Relaxed structures from a DFT study of SiH3 adsorbed on amorphous SiO2 with 4.1 OH per nm²

They can include metastable forms and reference structures, such as a clean host or a free molecule. Learned potentials proposed many of the starting structures, and made any amorphous part.

A slab (H15O60Si30, net moment 1 μB), relaxed in r2SCAN+rVV10 with the first 34 atoms held:
105
Lattice="12.0481 0 0 -0.1842 12.0409 0 0 0 28" pbc="T T F"
H 6.495 8.504 5
H 1.397 2.37 5.221
H 5.891 4.253 5.189
H 11.44 11.547 5.236
O 0.269 11.591 5.618
O 0.771 2.226 5.933
O 8.161 3.645 6.092
H 10.633 4.226 6.212
Si 6.606 3.958 6.436
Si 6.571 8.685 6.449
Si 0.771 0.764 6.654
O 7.192 10.182 6.744
H 2.94 4.14 6.884
Si 9.444 3.98 7.027
O 5.941 2.668 7.147
O 7.549 7.546 7.092
O 5.076 8.57 7.086
O 2.237 0.405 7.21
O 6.488 5.182 7.481
O 9.145 0.083 7.704
O 11.695 0.874 7.784
O 9.067 5.368 7.81
O 3.884 10.753 7.875
O 9.703 2.679 7.951
Si 7.654 6.183 7.968
Si 7.948 10.878 8
Si 3.326 0.06 8.346
Si 10.2 1.178 8.301
Si 4.285 9.267 8.312
O 8.806 9.659 8.647
O 2.967 8.441 8.835
O 6.863 11.426 9.101
O 5.329 9.28 9.562
O 2.308 11.819 9.685
Si 3.013 4.295 8.329
O 3.007 5.89 8.459
O 4.472 1.164 8.66
Si 5.362 2.516 8.667
O 4.385 3.749 8.988
O 1.808 3.579 9.144
O 7.315 6.422 9.532
Si 2.846 7.019 9.573
O 6.524 2.619 9.813
O 10.341 1.095 9.903
Si 9.2 9.468 10.214
O 1.403 6.785 10.276
O 11.734 3.274 10.546
O 10.683 9.995 10.502
O 4.135 7.025 10.572
Si 1.303 3.31 10.663
O 8.997 7.957 10.712
Si 7.106 11.484 10.702
O 9.04 3.181 10.763
Si 10.454 2.368 10.909
Si 4.96 8.396 10.91
Si 7.612 2.438 11.001
Si 7.654 7.076 10.965
Si 2.008 0.278 11.143
O 7.946 0.86 11.068
O 8.183 10.362 11.103
O 1.951 1.912 11.214
O 0.329 11.785 11.38
O 6.407 7.994 11.493
O 1.711 4.574 11.624
Si 1.178 6.12 11.748
O 5.86 11.299 11.716
O 3.969 9.254 11.849
Si 11.424 10.571 11.819
O 7.938 6.025 12.147
O 2.764 11.617 12.268
O 10.707 1.836 12.403
O 11.723 6.132 12.355
O 0.224 9.318 12.375
O 7.15 2.773 12.527
O 1.971 7.183 12.703
O 10.346 11.224 12.871
Si 3.36 10.266 12.957
Si 1.164 8.443 13.376
H 8.001 10.317 13.424
Si 5.954 11.233 13.362
Si 10.336 0.693 13.478
Si 8.271 6.395 13.714
O 9.711 7.157 13.725
Si 7.394 1.821 13.829
O 7.138 10.23 13.846
O 6.256 0.693 13.931
O 8.791 0.997 13.881
H 1.031 2.882 13.945
Si 11.207 6.565 13.866
O 2.278 9.492 13.887
O 4.569 10.668 13.938
H 7.021 8.229 14.171
O 7.124 7.294 14.391
O 0.155 7.74 14.427
H 2.185 4.948 14.609
O 8.529 5.05 14.569
O 11.308 0.777 14.763
H 7.861 4.382 14.8
Si 2.021 3.498 14.865
O 11.25 5.298 14.868
H 11.611 1.643 15.046
H 10.361 4.933 15.014
O 7.228 2.83 15.098
H 7.082 2.452 15.966
H 1.639 3.227 16.275

A slab (H15O60Si30, net moment 1 μB), relaxed in r2SCAN+rVV10 with the first 34 atoms held:
105
Lattice="12.0481 0 0 -0.1842 12.0409 0 0 0 28" pbc="T T F"
H 6.495 8.504 5
H 1.397 2.37 5.221
H 5.891 4.253 5.189
H 11.44 11.547 5.236
O 0.269 11.591 5.618
O 0.771 2.226 5.933
O 8.161 3.645 6.092
H 10.633 4.226 6.212
Si 6.606 3.958 6.436
Si 6.571 8.685 6.449
Si 0.771 0.764 6.654
O 7.192 10.182 6.744
H 2.94 4.14 6.884
Si 9.444 3.98 7.027
O 5.941 2.668 7.147
O 7.549 7.546 7.092
O 5.076 8.57 7.086
O 2.237 0.405 7.21
O 6.488 5.182 7.481
O 9.145 0.083 7.704
O 11.695 0.874 7.784
O 9.067 5.368 7.81
O 3.884 10.753 7.875
O 9.703 2.679 7.951
Si 7.654 6.183 7.968
Si 7.948 10.878 8
Si 3.326 0.06 8.346
Si 10.2 1.178 8.301
Si 4.285 9.267 8.312
O 8.806 9.659 8.647
O 2.967 8.441 8.835
O 6.863 11.426 9.101
O 5.329 9.28 9.562
O 2.308 11.819 9.685
Si 3.018 4.294 8.328
O 3.017 5.891 8.45
O 4.471 1.165 8.66
Si 5.367 2.515 8.67
O 4.386 3.747 8.988
O 1.809 3.594 9.155
O 7.323 6.419 9.537
Si 2.853 7.017 9.564
O 6.53 2.623 9.809
O 10.352 1.096 9.902
Si 9.197 9.474 10.215
O 1.407 6.776 10.265
O 11.731 3.279 10.549
O 10.682 10 10.501
O 4.136 7.025 10.569
Si 1.3 3.308 10.668
O 9.002 7.961 10.715
Si 7.106 11.491 10.705
O 9.042 3.181 10.776
Si 10.453 2.366 10.913
Si 4.961 8.398 10.909
O 7.964 0.862 11.036
Si 7.609 2.435 11.012
Si 7.657 7.082 10.966
Si 2.014 0.279 11.143
O 8.179 10.362 11.103
O 1.949 1.913 11.217
O 0.339 11.779 11.38
O 6.407 7.994 11.491
O 1.695 4.569 11.645
Si 1.182 6.118 11.734
O 5.863 11.319 11.725
O 3.966 9.25 11.848
Si 11.424 10.575 11.816
O 7.947 6.05 12.17
O 11.721 6.136 12.346
O 2.773 11.621 12.266
O 10.727 1.833 12.404
O 0.215 9.31 12.372
O 7.13 2.76 12.523
O 1.967 7.182 12.695
O 10.364 11.224 12.884
Si 3.374 10.274 12.955
H 4.723 5.648 13.1
Si 1.174 8.454 13.365
Si 5.955 11.273 13.377
Si 10.304 0.704 13.473
H 8.015 10.407 13.475
Si 8.251 6.45 13.729
O 8.747 0.94 13.812
Si 11.21 6.594 13.839
O 9.718 7.172 13.761
O 6.227 0.724 13.947
Si 7.381 1.851 13.876
O 2.279 9.502 13.879
O 7.14 10.259 13.852
O 4.578 10.666 13.938
H 7.036 8.331 14.131
O 7.13 7.397 14.374
O 0.167 7.743 14.426
Si 4.287 5.809 14.51
O 8.356 5.098 14.625
O 11.26 0.957 14.753
O 11.127 5.305 14.835
H 9.259 4.91 14.929
H 4.086 7.236 14.862
H 11.884 4.729 14.962
H 7.526 3.697 15.074
O 7.3 2.753 15.187
H 5.215 5.132 15.448
H 11.166 0.4 15.527

A slab (H15O60Si30, net moment 1 μB), relaxed in r2SCAN+rVV10 with the first 34 atoms held:
105
Lattice="12.0481 0 0 -0.1842 12.0409 0 0 0 28" pbc="T T F"
H 6.495 8.504 5
H 1.397 2.37 5.221
H 5.891 4.253 5.189
H 11.44 11.547 5.236
O 0.269 11.591 5.618
O 0.771 2.226 5.933
O 8.161 3.645 6.092
H 10.633 4.226 6.212
Si 6.606 3.958 6.436
Si 6.571 8.685 6.449
Si 0.771 0.764 6.654
O 7.192 10.182 6.744
H 2.94 4.14 6.884
Si 9.444 3.98 7.027
O 5.941 2.668 7.147
O 7.549 7.546 7.092
O 5.076 8.57 7.086
O 2.237 0.405 7.21
O 6.488 5.182 7.481
O 9.145 0.083 7.704
O 11.695 0.874 7.784
O 9.067 5.368 7.81
O 3.884 10.753 7.875
O 9.703 2.679 7.951
Si 7.654 6.183 7.968
Si 7.948 10.878 8
Si 3.326 0.06 8.346
Si 10.2 1.178 8.301
Si 4.285 9.267 8.312
O 8.806 9.659 8.647
O 2.967 8.441 8.835
O 6.863 11.426 9.101
O 5.329 9.28 9.562
O 2.308 11.819 9.685
Si 3.019 4.299 8.328
O 3.027 5.896 8.451
O 4.472 1.163 8.66
Si 5.367 2.514 8.669
O 4.384 3.745 8.989
O 1.806 3.609 9.155
O 7.321 6.42 9.536
Si 2.857 7.018 9.569
O 6.531 2.623 9.808
O 10.353 1.097 9.902
Si 9.195 9.473 10.216
O 1.413 6.772 10.272
O 11.729 3.281 10.548
O 10.679 10 10.504
O 4.136 7.029 10.577
Si 1.297 3.313 10.665
O 9.001 7.96 10.714
Si 7.106 11.493 10.705
O 9.043 3.181 10.778
Si 10.453 2.366 10.914
Si 4.961 8.402 10.912
O 7.967 0.862 11.034
Si 7.609 2.435 11.01
Si 7.655 7.082 10.966
Si 2.009 0.281 11.139
O 8.176 10.361 11.105
O 1.95 1.915 11.201
O 0.332 11.786 11.374
O 6.408 8 11.49
O 1.691 4.566 11.656
Si 1.179 6.119 11.743
O 5.862 11.329 11.725
O 3.966 9.259 11.848
Si 11.425 10.576 11.815
O 7.938 6.05 12.169
O 11.712 6.144 12.337
O 2.761 11.623 12.269
O 10.732 1.833 12.406
O 0.227 9.316 12.364
O 7.128 2.759 12.52
O 1.964 7.173 12.711
O 10.368 11.227 12.886
Si 3.367 10.276 12.956
Si 1.17 8.45 13.367
Si 5.949 11.282 13.377
Si 10.302 0.705 13.472
H 8.004 10.4 13.465
Si 8.237 6.459 13.729
O 9.701 7.191 13.749
O 8.745 0.942 13.81
Si 11.19 6.599 13.831
Si 7.381 1.857 13.875
H 1.911 2.088 13.903
O 2.28 9.497 13.882
O 7.132 10.267 13.854
O 4.57 10.68 13.937
O 6.224 0.733 13.951
H 7.021 8.331 14.135
O 7.107 7.395 14.368
O 0.147 7.75 14.419
O 8.355 5.108 14.628
O 11.253 0.958 14.761
H 2.934 4.13 14.832
H 11.824 4.653 14.828
O 11.101 5.306 14.817
Si 1.838 3.138 14.937
H 9.269 4.928 14.91
H 7.548 3.704 15.069
O 7.307 2.763 15.183
H 11.095 0.453 15.561
H 1.685 2.598 16.306

A slab (H15O60Si30, net moment 1 μB), relaxed in r2SCAN+rVV10 with the first 34 atoms held:
105
Lattice="12.0481 0 0 -0.1842 12.0409 0 0 0 28" pbc="T T F"
H 6.495 8.504 5
H 1.397 2.37 5.221
H 5.891 4.253 5.189
H 11.44 11.547 5.236
O 0.269 11.591 5.618
O 0.771 2.226 5.933
O 8.161 3.645 6.092
H 10.633 4.226 6.212
Si 6.606 3.958 6.436
Si 6.571 8.685 6.449
Si 0.771 0.764 6.654
O 7.192 10.182 6.744
H 2.94 4.14 6.884
Si 9.444 3.98 7.027
O 5.941 2.668 7.147
O 7.549 7.546 7.092
O 5.076 8.57 7.086
O 2.237 0.405 7.21
O 6.488 5.182 7.481
O 9.145 0.083 7.704
O 11.695 0.874 7.784
O 9.067 5.368 7.81
O 3.884 10.753 7.875
O 9.703 2.679 7.951
Si 7.654 6.183 7.968
Si 7.948 10.878 8
Si 3.326 0.06 8.346
Si 10.2 1.178 8.301
Si 4.285 9.267 8.312
O 8.806 9.659 8.647
O 2.967 8.441 8.835
O 6.863 11.426 9.101
O 5.329 9.28 9.562
O 2.308 11.819 9.685
Si 3.018 4.294 8.328
O 3.016 5.891 8.449
O 4.471 1.165 8.66
Si 5.367 2.515 8.669
O 4.386 3.748 8.988
O 1.81 3.593 9.155
O 7.323 6.419 9.536
Si 2.853 7.016 9.564
O 6.53 2.623 9.809
O 10.352 1.097 9.902
Si 9.198 9.474 10.215
O 1.408 6.775 10.267
O 11.732 3.279 10.549
O 10.683 9.999 10.501
O 4.137 7.024 10.568
Si 1.3 3.308 10.668
O 9.002 7.961 10.715
Si 7.107 11.491 10.704
O 9.042 3.181 10.776
Si 10.453 2.366 10.913
Si 4.961 8.397 10.909
O 7.964 0.862 11.036
Si 7.609 2.435 11.011
Si 7.657 7.083 10.965
Si 2.014 0.279 11.144
O 8.18 10.362 11.103
O 1.949 1.912 11.218
O 0.34 11.777 11.381
O 6.407 7.994 11.491
O 1.697 4.568 11.646
Si 1.184 6.117 11.736
O 5.865 11.317 11.725
O 3.964 9.25 11.846
Si 11.424 10.573 11.816
O 7.948 6.05 12.168
O 11.723 6.134 12.348
O 2.775 11.622 12.266
O 10.728 1.832 12.404
O 0.215 9.308 12.372
O 7.129 2.759 12.522
O 1.968 7.182 12.696
O 10.364 11.223 12.884
Si 3.375 10.273 12.954
H 4.836 5.677 13.106
Si 1.175 8.453 13.365
Si 5.956 11.272 13.377
Si 10.304 0.704 13.472
H 8.018 10.409 13.476
Si 8.251 6.452 13.727
O 8.747 0.941 13.811
Si 11.211 6.594 13.84
O 9.718 7.173 13.76
O 6.227 0.723 13.947
Si 7.38 1.851 13.875
O 2.279 9.503 13.879
O 7.143 10.259 13.854
O 4.58 10.663 13.937
H 7.044 8.337 14.135
O 7.128 7.399 14.369
O 0.168 7.743 14.427
Si 4.362 5.767 14.51
O 8.353 5.099 14.624
H 3.107 4.976 14.672
O 11.26 0.956 14.753
O 11.124 5.307 14.839
H 9.256 4.912 14.931
H 4.133 7.174 14.919
H 11.879 4.729 14.97
H 7.523 3.696 15.076
O 7.298 2.752 15.187
H 11.17 0.394 15.524
